Relaxed point defects in MoIn2O6 (P321)

Each is one defect in a periodic cell, named by the atoms that it adds and removes. Nearby atoms may have rearranged, and its site needn't be the most stable one. Unless it was free, the lattice is the bulk crystal's, which may come from another functional.

One O vacancy (In18Mo9O53), relaxed in r2SCAN:
80
Lattice="8.882 0 -4.8247 -4.441 7.692 -4.8247 4.441 7.692 4.8247" pbc="T T T"
In 5.716 5.475 -7.246
In 1.881 7.769 -7.214
In 5.707 9.907 -7.198
O 4.369 4.13 -6.177
O 7.388 4.544 -6.187
O 7.559 9.415 -6.167
O 5.668 11.81 -6.166
O 0.257 6.687 -6.129
O 1.393 9.588 -6.138
O 3.16 6.719 -5.917
O 5.896 7.083 -5.91
O 4.207 9.235 -5.903
In 7.228 2.852 -4.92
In 7.748 7.69 -4.859
In -1.13 7.756 -4.888
In 7.199 12.512 -4.908
In 2.783 4.803 -4.849
Mo 4.436 7.634 -4.794
In 2.819 10.535 -4.798
O 7.628 0.959 -3.804
O -2.99 8.329 -3.771
O 8.707 13.797 -3.804
O 4.278 6.111 -3.744
O 5.895 8.303 -3.735
O 3.174 8.61 -3.74
O 4.735 1.012 -3.467
O 2.997 3.14 -3.538
O 5.719 3.545 -3.546
O 8.78 3.528 -3.521
O 1.413 5.848 -3.501
O -1.334 5.977 -3.538
O 7.525 5.998 -3.474
O 0.227 8.688 -3.516
O 9.083 8.687 -3.529
O 7.403 10.86 -3.537
O 1.252 11.228 -3.523
O 4.375 11.25 -3.485
O 5.871 13.568 -3.499
Mo -0.014 5.119 -2.47
Mo -0.016 10.266 -2.463
Mo 8.854 10.266 -2.473
In 1.371 2.224 -2.411
Mo 4.549 2.757 -2.433
Mo 8.738 5.067 -2.437
In 1.83 7.7 -2.404
In 5.711 9.941 -2.428
Mo 4.493 12.878 -2.438
In 1.327 13.137 -2.415
In 10.61 7.628 -2.333
In 5.673 6.003 -2
O 3.123 1.718 -1.377
O 7.515 9.378 -1.37
O 10.244 9.505 -1.351
O -0.052 11.843 -1.362
O 1.21 4.144 -1.342
O 4.318 4.21 -1.331
O 7.381 4.524 -1.304
O 0.201 6.681 -1.348
O 9.032 6.655 -1.281
O 1.411 9.54 -1.34
O 5.676 11.824 -1.327
O 2.976 12.27 -1.34
O -0.178 1.562 -1.138
O 12.059 6.737 -1.106
O 4.257 9.191 -1.088
O 1.455 14.791 -1.121
O 3.091 6.772 -1.002
In 2.754 10.645 -0.062
In 2.679 4.829 0.022
Mo 4.267 7.764 0.141
In 7.873 7.785 0.064
O 5.889 8.27 0.914
O 4.342 6.097 0.989
O 3.074 8.667 1.138
O 2.961 3.146 1.306
O 7.57 6.001 1.323
O 1.239 11.235 1.307
O 4.373 11.2 1.307
O 1.389 5.849 1.369
Mo 4.448 7.692 4.803
